Relaxed surfaces of CaTa2O6 (Pnma)

Miller indices refer to the conventional cell with roughly a = 11.1 Å, b = 7.5 Å, c = 5.4 Å. A slab's termination, or an adsorbate's site, needn't be the most stable one. Unless it was free, the lattice is the bulk crystal's, which may come from another functional.

A (121) slab (16 Ca, 96 O and 32 Ta atoms), relaxed in r2SCAN:
144
Lattice="12.3233 0 0 -4.6667 12.2298 0 0 0 27.4207" pbc="T T F"
O 7.165 11.099 7.556
O 10.215 2.031 7.723
O 3.318 5.488 7.987
O 8.276 4.147 8.326
O 5.376 3.449 8.365
O 6.255 6.21 8.425
O 0.051 8.671 8.39
O -2.82 9.785 8.455
O 1.934 0.407 8.582
Ca -0.321 0.873 8.733
Ta 10.016 3.446 8.787
O 2.94 9.263 8.75
Ta 7.539 9.898 8.824
O -0.224 3.27 9.03
Ta 3.716 4.167 9.127
Ca 4.354 7.299 9.117
O 5.569 9.498 9.077
O -0.235 11.37 9.127
O -1.581 5.35 9.206
Ta 1.121 9.873 9.163
Ca 5.669 1.251 9.325
Ta 6.714 4.697 9.252
Ca -1.848 7.729 9.401
O 2.445 11.613 9.429
Ta -2.136 11.262 9.539
Ta 4.137 10.651 9.681
O 7.964 8.07 9.755
O 9.848 0 10.052
O 3.623 2.285 10.084
Ta 0.157 4.812 10.078
O 2.03 4.546 10.186
O 7.988 11.06 10.181
O 4.745 5.1 10.344
O 9.633 2.776 10.483
O 0.23 6.77 10.545
O 6.667 2.956 10.597
O 7.627 5.52 10.816
O 1.079 9.432 10.953
O -1.865 9.554 10.976
O 3.007 7.3 11.238
O 2.495 0.016 11.304
O -0.398 1.314 11.38
Ta 7.554 7.369 11.447
O 5.676 7.789 11.397
O 3.921 10.037 11.388
O 5.312 0.784 11.658
Ta 9.881 1.091 11.747
O -0.422 4.205 11.699
Ta 3.49 1.534 11.826
O 9.628 7.047 11.773
Ta 1.209 7.602 11.961
O 7.993 1.046 12.104
Ca 9.571 4.643 12.057
O 1.991 2.767 12.338
Ca 3.322 4.971 12.326
Ta 6.522 2.392 12.361
Ca 2.014 11.148 12.35
O 8.096 8.975 12.518
Ca -4.33 11.377 12.535
Ta 4.211 8.301 12.623
Ta -2.167 8.73 12.628
O 4.7 3.059 12.699
Ta 0.156 2.495 12.812
O 5.646 11.891 12.88
O -0.313 8.329 13.026
O 10.381 2.476 13.066
O 7.57 3.79 13.114
O 1.36 6.126 13.135
O 2.393 8.803 13.222
O 7.268 6.534 13.388
O 4.276 6.72 13.633
O -2.251 10.503 13.597
O 3.381 0.904 13.787
O 5.24 9.35 13.824
O 0.388 1.09 14.032
O 0.596 11.051 14.199
O 6.297 1.499 14.285
O 0.086 3.834 14.306
O 9.599 5.148 14.354
O 3.303 11.524 14.395
O -2.656 7.963 14.54
Ta 7.5 5.129 14.609
O 2.957 4.565 14.722
Ta 5.156 11.124 14.793
Ta -1.221 11.553 14.798
Ca 7.32 8.477 14.885
O 7.217 10.879 14.903
Ca 4.334 2.653 15.094
O 5.665 4.857 15.083
Ta 1.134 5.232 15.059
Ca 0.976 8.706 15.071
O -0.337 6.578 15.317
Ca 10.409 2.981 15.363
Ta 6.447 0.023 15.459
O 10.352 0.577 15.648
Ta 4.167 6.09 15.595
O 8.079 3.419 15.721
Ta -2.225 6.533 15.673
O 2.344 6.84 15.763
Ta 0.103 0.255 15.974
O 8.054 6.31 16.041
O -0.931 9.817 16.032
O -2.686 12.065 16.023
O 5.162 7.608 16.116
O 4.65 0.324 16.183
O 4.855 10.3 16.445
O 1.911 10.422 16.467
O 0.03 2.104 16.605
O 0.99 4.668 16.824
O 7.427 0.854 16.876
O 10.346 4.848 16.938
O 2.912 2.524 17.077
O 5.627 3.078 17.235
O 7.325 8.794 17.24
Ta 7.5 2.812 17.342
O 4.033 5.339 17.336
O -2.191 7.624 17.368
Ta -1.147 9.203 17.74
O 7.349 11.784 17.665
Ta 5.126 8.592 17.882
O 0.544 8.241 17.992
Ca 4.838 12.125 18.02
Ca 1.987 6.373 18.095
O 9.238 2.274 18.214
Ta 0.942 2.927 18.169
Ca 3.302 0.325 18.304
Ta 3.94 3.457 18.293
O 3.225 8.483 18.294
Ta 1.868 9.981 18.258
O -2.58 10.356 18.343
O 7.88 4.354 18.391
Ta 9.963 4.178 18.634
Ta 7.774 9.956 18.597
Ca 7.978 6.751 18.687
O 0.05 10.591 18.67
O 5.723 7.218 18.839
O 1.401 1.414 18.995
O 5.809 10.069 18.966
O 2.939 11.183 19.03
O -0.619 3.477 19.094
O 2.28 4.175 19.056
O 4.338 2.136 19.434
O 9.765 5.593 19.698
O 8.148 8.754 19.864

A (110) slab (8 Ca, 48 O and 16 Ta atoms), relaxed in r2SCAN:
72
Lattice="5.3624 0 0 0 13.3954 0 0 0 27.6587" pbc="T T F"
O 5.067 3.681 7.207
O 1.783 11.036 7.875
O 0.985 6.829 8.371
O 4.411 8.973 8.408
O 3.933 0.999 8.477
O 1.064 1.456 8.724
Ta 4.999 2.85 8.716
Ca 0.115 12.69 8.843
Ta 2.901 10.059 8.893
O 3.179 3.157 9.424
Ca 2.323 5.311 9.435
Ta 0.157 7.84 9.577
Ta 2.625 1.322 9.836
O 1.844 8.941 9.918
O 3.759 11.354 9.909
O 0.276 4.179 10.011
O 4.098 6.669 10.239
O 1.627 12.985 10.502
O 3.977 0.429 11.019
O 1.176 6.615 11.055
O 4.972 9.099 11.36
O 1.823 2.134 11.489
Ta 5.119 5.434 11.632
O 3.349 4.5 11.681
Ta 2.982 12.168 11.692
Ca 2.899 8.052 12.037
O 2.01 10.545 12.114
O 4.719 11.707 12.464
Ca 0.258 0.66 12.615
O 0.694 4.28 12.85
Ta 2.443 3.326 12.851
Ta 0.227 10.03 12.882
O 4.528 6.611 13.009
O 2.375 13.116 13.21
O 3.907 2.153 13.434
O 1.224 8.427 13.698
O 4.138 9.173 13.961
O 1.456 2.052 14.224
O 2.988 4.484 14.449
O 0.835 10.989 14.65
Ta 2.92 0.879 14.808
Ta 5.135 7.571 14.777
O 4.668 13.32 14.809
Ca 5.104 3.545 15.044
O 0.643 5.893 15.194
O 3.353 7.055 15.544
Ca 2.464 9.548 15.622
Ta 2.38 5.432 15.967
Ta 0.244 12.167 16.027
O 2.013 13.101 15.978
O 3.54 2.071 16.17
O 0.39 8.502 16.299
O 1.386 3.776 16.64
O 4.186 10.985 16.604
O 3.735 4.615 17.157
O 1.265 10.932 17.419
O 5.086 0.026 17.647
O 1.603 6.246 17.749
O 3.518 8.66 17.741
Ta 2.737 2.883 17.823
Ta 5.205 9.76 18.082
O 2.183 1.048 18.235
Ca 3.039 12.29 18.224
Ca 5.247 4.91 18.816
Ta 2.462 7.542 18.766
Ta 0.363 1.355 18.943
O 4.298 2.749 18.935
O 1.429 3.206 19.182
O 0.952 8.628 19.251
O 4.377 10.772 19.288
O 3.579 6.564 19.783
O 0.295 0.524 20.452

A (301) slab (16 Ca, 96 O and 32 Ta atoms), relaxed in r2SCAN:
144
Lattice="7.5052 0 0 0 19.5423 0 0 0 27.2415" pbc="T T F"
O 3.491 11.631 6.984
O 4.474 2.552 7.49
O 3.349 5.666 7.961
O 5.698 17.657 8.049
O 0.027 5.489 8.145
O 3.536 19.302 8.183
Ca 5.354 4.511 8.324
O 0.404 19.267 8.353
O 1.619 7.753 8.451
O 7.352 15.504 8.549
O 4.027 15.551 8.491
Ta 3.657 11.104 8.617
O 1.87 2.071 8.748
O 3.955 9.185 8.669
O 5.736 11.451 8.74
Ta 3.884 17.402 8.728
Ta 3.843 1.511 8.807
O 5.472 6.977 8.817
Ta 3.497 7.292 8.82
O 1.926 17.104 8.752
Ta 7.442 17.355 8.777
Ta 7.413 7.116 9.013
O 1.702 10.76 9.035
Ca 5.673 13.96 8.952
Ta 0.155 1.297 9.322
Ca 1.79 4.335 9.282
Ca 1.953 14.677 9.275
O 5.732 1.059 9.391
Ta 7.407 10.941 9.539
O 6.988 9.065 9.732
O 3.517 12.844 9.657
O 0.271 12.924 9.767
O 7.268 3.221 9.999
O 4.024 3.453 9.968
O 0.431 6.372 10.647
O 3.264 6.656 10.587
O 4.227 17.606 10.554
O 7.056 17.619 10.582
O 3.485 1.081 10.974
O 0.406 0.914 11.117
O 5.655 13.399 11.283
O 3.312 14.889 11.408
O 4.042 10.985 11.546
O 7.273 11.061 11.466
O 0.511 14.967 11.499
O 1.874 3.372 11.646
Ca 5.572 19.476 11.557
Ta 3.831 12.83 11.667
Ta 3.773 2.833 11.761
Ta 0.035 13.123 11.792
Ca 5.644 9.326 11.861
Ta 7.483 2.94 11.979
O 1.908 17.282 12.002
O 5.655 2.283 12.082
O 5.641 6.941 12.105
O 1.896 12.571 12.077
Ta 3.725 16.521 12.182
Ta 0.075 16.671 12.292
Ta 3.761 6.438 12.443
Ca 1.91 10.257 12.471
O 5.654 16.188 12.456
Ta 0.046 6.526 12.553
Ca 1.962 0.103 12.656
O 4.222 4.608 12.67
O 7.032 4.616 12.75
O 3.448 8.454 12.735
O 0.331 8.466 12.766
O 1.891 6.096 12.972
O 4.078 18.489 13.111
O 7.216 18.514 13.156
O 0.443 2.012 13.631
O 3.343 1.956 13.594
O 4.195 13.116 13.61
O 7.096 13.172 13.647
O 0.325 16.181 14.13
O 3.463 16.156 14.086
O 5.644 9.032 14.269
O 4.084 6.662 14.475
O 7.201 6.674 14.507
O 3.279 10.512 14.492
O 0.47 10.52 14.572
Ca 5.714 15.025 14.586
Ta 3.798 8.602 14.688
Ca 5.663 4.871 14.77
Ta 0.009 8.69 14.798
O 1.901 18.483 14.785
Ta 3.827 18 14.95
O 1.888 8.187 15.137
Ta 7.477 18.149 15.06
O 5.649 2.557 15.164
O 1.902 12.846 15.16
O 5.66 17.388 15.239
Ta 3.73 12.188 15.263
Ta 3.788 2.005 15.449
Ca 1.892 5.802 15.381
Ta 0.021 12.295 15.48
Ta 0.078 2.298 15.574
O 5.627 11.756 15.596
O 4.263 0.161 15.743
O 0.29 4.144 15.696
Ca 1.819 15.194 15.684
O 7.064 0.239 15.833
O 3.52 4.067 15.775
O 1.903 1.729 15.958
O 4.159 14.214 16.124
O 7.238 14.047 16.267
O 4.184 8.756 16.594
O 7.017 8.472 16.654
O 0.474 17.064 16.688
O 3.304 17.051 16.659
O 3.516 11.907 17.243
O 0.272 11.675 17.273
O 4.023 2.204 17.474
O 3.236 6.063 17.509
O 7.27 2.284 17.585
Ta 3.654 4.188 17.702
Ta 3.908 13.831 17.919
O 1.979 14.069 17.85
Ca 5.705 0.451 17.967
Ca 5.543 10.793 17.96
O 5.455 4.369 18.206
Ta 3.661 8.012 18.228
Ca 1.921 1.168 18.29
Ta 7.25 7.836 18.422
O 1.719 8.151 18.424
Ta 0.091 13.617 18.434
O 1.983 3.677 18.502
O 5.623 13.057 18.493
Ta 0.131 17.268 18.513
Ta 3.69 17.315 18.464
O 5.679 17.566 18.49
Ta 7.41 4.024 18.624
O 0.203 5.943 18.572
O 3.599 19.167 18.692
O 5.372 7.375 18.791
O 0.274 19.12 18.75
Ca 1.601 10.617 18.917
O 4.157 15.404 18.888
O 3.78 9.639 19.097
O 7.289 15.368 19.058
O 1.946 17.013 19.193
O 7.101 9.462 19.28
O 0.721 12.577 19.752
O 7.243 3.498 20.258

A (401) slab (20 Ca, 120 O and 40 Ta atoms), relaxed in r2SCAN:
180
Lattice="7.5052 0 0 0 24.1493 0 0 0 30.6644" pbc="T T F"
O 0.205 2.256 7.072
O 3.547 2.256 7.072
O 0.341 5.655 7.608
O 3.411 5.655 7.608
O 5.629 4.146 7.726
Ca 1.876 1.209 8.128
Ta 3.774 3.743 8.051
Ta 7.484 3.743 8.051
O 5.629 7.215 8.466
O 1.876 7.846 8.482
O 1.876 3.629 8.629
Ta 0.055 7.066 8.809
Ta 3.698 7.066 8.809
O 4.252 3.227 9.846
O 7.006 3.227 9.846
O 0.174 21.073 9.777
O 3.578 21.073 9.777
O 0.388 0.434 9.975
O 3.364 0.434 9.975
Ca 1.876 9.952 10.023
O 5.629 23.007 10.019
O 3.894 8.659 10.065
O 7.363 8.659 10.065
O 0.207 6.088 10.379
O 3.546 6.088 10.379
Ta 3.813 22.666 10.568
Ta 7.444 22.666 10.568
Ca 1.876 20.194 10.944
O 0.453 11.422 11.036
O 3.3 11.422 11.036
O 1.876 2.513 11.117
Ca 5.629 4.82 11.112
O 1.876 22.63 11.053
Ta 0.015 1.882 11.172
Ta 3.738 1.882 11.172
O 5.629 1.385 11.442
O 1.876 8.195 11.698
O 5.629 7.134 11.773
Ta 3.817 7.888 11.84
Ta 7.441 7.888 11.84
Ca 1.876 4.834 11.95
O 4.048 3.652 12.391
O 7.21 3.652 12.391
O 4.264 22.399 12.393
O 6.994 22.399 12.393
O 5.629 18.072 12.461
O 5.629 11.772 12.669
O 3.988 15.88 12.69
O 7.27 15.88 12.69
Ta 0.054 11.333 12.772
Ta 3.699 11.333 12.772
O 0.367 19.639 12.751
O 3.386 19.639 12.751
O 4.221 9.346 12.912
O 7.037 9.346 12.912
O 0.291 1.178 12.995
O 3.461 1.178 12.995
Ca 5.629 14.224 12.98
O 1.876 17.444 12.982
Ta 3.866 17.663 13.139
Ta 7.392 17.663 13.139
O 0.407 6.477 13.178
O 3.346 6.477 13.178
O 1.876 10.785 13.367
Ca 1.876 14.928 13.424
O 0.3 13.151 13.502
O 3.452 13.151 13.502
Ca 5.629 24.142 13.518
O 1.876 21.761 13.705
Ta 0.005 21.152 13.869
Ta 3.747 21.152 13.869
O 1.876 3.34 14.011
O 5.629 20.645 14.139
Ta 3.798 2.936 14.159
Ta 7.46 2.936 14.159
O 5.629 2.219 14.338
Ca 1.876 24.094 14.367
O 5.629 6.828 14.808
O 4.193 17.722 14.959
O 7.065 17.722 14.959
O 4.057 22.965 14.956
O 7.2 22.965 14.956
Ta 0.036 6.463 15.093
Ta 3.716 6.463 15.093
Ca 5.629 9.328 15.053
O 4.068 11.133 15.069
O 7.19 11.133 15.069
O 4.217 4.451 15.181
O 7.041 4.451 15.181
O 5.629 13.512 15.179
O 1.876 5.875 15.486
O 0.464 14.935 15.484
O 3.288 14.935 15.484
O 0.315 8.253 15.595
O 3.438 8.253 15.595
Ca 1.876 10.058 15.612
Ta 3.789 12.923 15.572
Ta 7.469 12.923 15.572
O 0.44 1.665 15.706
O 3.312 1.665 15.706
O 0.305 20.571 15.709
O 3.448 20.571 15.709
O 1.876 12.559 15.857
O 1.876 17.168 16.327
Ca 5.629 19.442 16.298
Ta 0.045 16.45 16.506
Ta 3.707 16.45 16.506
O 1.876 22.891 16.525
O 5.629 16.046 16.654
Ta 3.758 22.384 16.795
Ta 7.5 22.384 16.795
O 5.629 21.774 16.96
Ca 1.876 19.394 17.146
Ca 5.629 4.459 17.24
O 4.053 6.235 17.163
O 7.205 6.235 17.163
O 5.629 8.601 17.298
Ta 0.113 1.723 17.525
Ta 3.64 1.723 17.525
O 4.159 12.909 17.486
O 7.098 12.909 17.486
O 5.629 1.943 17.682
Ca 1.876 5.163 17.685
O 4.044 18.209 17.669
O 7.214 18.209 17.669
O 0.468 10.041 17.752
O 3.284 10.041 17.752
Ta 3.807 8.053 17.893
Ta 7.451 8.053 17.893
O 4.119 23.897 17.914
O 7.138 23.897 17.914
O 0.235 3.506 17.974
O 3.517 3.506 17.974
O 1.876 7.614 17.995
O 1.876 1.314 18.204
O 0.296 15.734 18.273
O 3.457 15.734 18.273
O 0.511 21.137 18.271
O 3.242 21.137 18.271
Ca 5.629 14.553 18.715
Ta 0.064 11.498 18.824
Ta 3.689 11.498 18.824
O 1.876 12.253 18.891
O 5.629 11.192 18.966
O 1.876 18.001 19.223
O 5.629 16.874 19.548
Ta 3.767 17.505 19.493
Ta 7.49 17.505 19.493
O 4.206 7.964 19.628
O 7.052 7.964 19.628
Ca 1.876 14.567 19.552
O 5.629 20.905 19.611
Ca 5.629 23.341 19.72
Ta 0.061 20.87 20.096
Ta 3.692 20.87 20.096
O 3.96 13.298 20.285
O 7.298 13.298 20.285
Ca 5.629 9.434 20.642
O 0.142 10.727 20.599
O 3.611 10.727 20.599
O 1.876 20.529 20.645
O 4.141 18.953 20.689
O 7.117 18.953 20.689
O 0.499 16.159 20.818
O 3.253 16.159 20.818
O 3.927 22.462 20.887
O 7.331 22.462 20.887
Ta 3.808 12.32 21.855
Ta 7.45 12.32 21.855
O 5.629 15.757 22.035
O 5.629 11.54 22.183
O 1.876 12.171 22.198
Ca 5.629 18.177 22.536
Ta 0.021 15.643 22.613
Ta 3.732 15.643 22.613
O 1.876 15.241 22.939
O 4.094 13.732 23.057
O 7.164 13.732 23.057
O 3.958 17.13 23.592
O 7.3 17.13 23.592
